Relaxed structures: R-3c Ga2O3(01-12) on R-3 ZnPdF6(01-12)

1 cell of Ga2O3(01-12) on 1 of ZnPdF6(01-12), with [2-1-10] along [2-1-10]; the film is strained by +0.5% and −2.4% in the plane and +1.3% along its normal. The learned potential PET-MAD placed the film on the substrate, for up to three pairs of terminations. DFT then relaxed up to 6 Å on each side of the interface, with the rest of the substrate held and the rest of the film rigid, and the same atoms of each slab alone.

The interface (36 F, 20 Ga, 30 O, 6 Pd and 6 Zn atoms), relaxed in r2SCAN+rVV10:
98
Lattice="4.8644 0 0 0 5.3466 0 0 0 53.76" pbc="T T F"
F 0.698 2.516 6.998
F 3.981 0.674 8.141
F 3.308 3.334 8.153
Pd 4.851 2.309 8.701
Zn 2.501 4.956 8.895
F 1.531 1.282 9.227
F 0.833 3.961 9.239
F 4.111 2.07 10.514
F 3.252 4.756 10.687
F 0.893 0.148 11.801
F 1.63 2.868 11.827
Zn 4.852 1.846 12.364
Pd 2.436 4.516 12.408
F 3.228 0.827 12.957
F 3.995 3.555 12.973
F 1.665 4.279 14.146
F 0.767 1.618 14.238
F 3.301 2.342 15.411
F 4.069 5.07 15.427
Pd 0 1.382 15.984
Zn 2.432 4.055 15.984
F 0.796 3.04 16.541
F 1.563 0.421 16.557
F 4.097 1.145 17.73
F 3.2 3.83 17.822
F 1.636 1.936 19.011
F 0.869 4.555 18.995
Zn 0 0.921 19.569
Pd 2.432 3.594 19.569
F 3.995 2.634 20.142
F 3.228 5.253 20.126
F 1.665 3.358 21.315
F 0.767 0.697 21.407
F 3.301 1.421 22.58
F 4.069 4.149 22.596
Zn 2.43 3.133 23.102
Pd 0.005 0.457 23.169
F 0.803 2.126 23.702
F 1.564 4.837 23.714
F 4.184 0.23 24.945
F 3.19 3.118 24.962
F 1.644 1.022 25.983
F 0.816 3.691 26.281
Pd 2.409 2.65 26.619
Zn 0.118 0.011 27.084
F 4.003 1.704 27.053
F 3.111 4.275 27.491
F 1.642 1.997 28.232
O 0.078 0.009 29.12
O 4.054 2.619 29.613
Ga 3.469 4.397 29.804
Ga 0.78 1.719 29.868
O 2.352 0.522 30.51
O 1.836 3.265 30.571
Ga 3.301 2.065 31.302
Ga 1.012 4.713 31.436
O 0.172 1.25 31.715
O 4.136 4.05 31.727
O 2.643 2.242 33.108
O 1.721 4.919 33.176
Ga 0.946 1.458 33.469
Ga 3.423 4.133 33.478
O 4.355 0.281 34.275
O 0.013 2.95 34.255
Ga 3.411 1.768 35.04
Ga 0.963 4.441 35.039
O 1.71 0.987 35.375
O 2.665 3.661 35.374
O 4.143 1.921 36.815
O 0.232 4.595 36.815
Ga 0.979 1.141 37.149
Ga 3.396 3.815 37.149
O 1.925 2.629 37.933
O 2.449 5.3 37.934
Ga 3.395 1.442 38.718
Ga 0.979 4.116 38.719
O 0.233 0.662 39.053
O 4.142 3.335 39.053
O 2.664 1.596 40.493
O 1.711 4.269 40.494
Ga 0.963 0.817 40.828
Ga 3.412 3.489 40.828
O 0.017 2.302 41.613
O 4.357 4.977 41.612
Ga 3.411 1.12 42.387
Ga 0.963 3.794 42.386
O 1.72 0.334 42.754
O 2.655 3.006 42.753
O 4.162 1.252 44.125
O 0.212 3.925 44.126
Ga 1.014 0.486 44.545
Ga 3.361 3.158 44.545
O 1.914 1.988 45.369
O 2.462 4.659 45.37
Ga 3.554 0.825 45.957
Ga 0.821 3.498 45.958
O 4.127 2.594 46.381
O 0.249 5.269 46.38

The strained slab of R-3c Ga2O3(01-12) alone (20 Ga and 30 O atoms), relaxed in r2SCAN+rVV10:
50
Lattice="4.8644 0 0 0 5.3466 0 0 0 30.24" pbc="T T F"
O 0.204 0.109 6.694
O 4.094 2.783 6.694
Ga 0.785 1.878 7.105
Ga 3.511 4.551 7.105
O 2.421 0.72 7.691
O 1.875 3.394 7.692
Ga 3.325 2.221 8.514
Ga 0.971 4.895 8.514
O 0.176 1.461 8.941
O 4.121 4.134 8.941
O 2.618 2.372 10.303
O 1.679 5.045 10.303
Ga 0.926 1.586 10.676
Ga 3.371 4.26 10.676
O 4.316 0.401 11.458
O 4.844 3.074 11.458
Ga 3.372 1.891 12.22
Ga 0.924 4.563 12.219
O 1.671 1.109 12.555
O 2.626 3.784 12.555
O 4.104 2.044 13.995
O 0.193 4.718 13.995
Ga 0.94 1.264 14.33
Ga 3.357 3.938 14.329
O 2.41 0.076 15.115
O 1.886 2.751 15.114
Ga 3.356 1.565 15.898
Ga 0.94 4.238 15.899
O 0.194 0.785 16.233
O 4.103 3.457 16.233
O 2.625 1.719 17.673
O 1.671 4.392 17.674
Ga 0.924 0.939 18.008
Ga 3.372 3.612 18.008
O 4.842 2.424 18.793
O 4.318 5.099 18.792
Ga 3.372 1.243 19.567
Ga 0.924 3.917 19.566
O 1.681 0.456 19.934
O 2.616 3.128 19.934
O 4.123 1.374 21.305
O 0.173 4.048 21.306
Ga 0.975 0.609 21.726
Ga 3.322 3.281 21.725
O 1.875 2.11 22.549
O 2.423 4.782 22.551
Ga 3.514 0.948 23.137
Ga 0.782 3.621 23.138
O 0.21 0.045 23.56
O 4.088 2.717 23.562
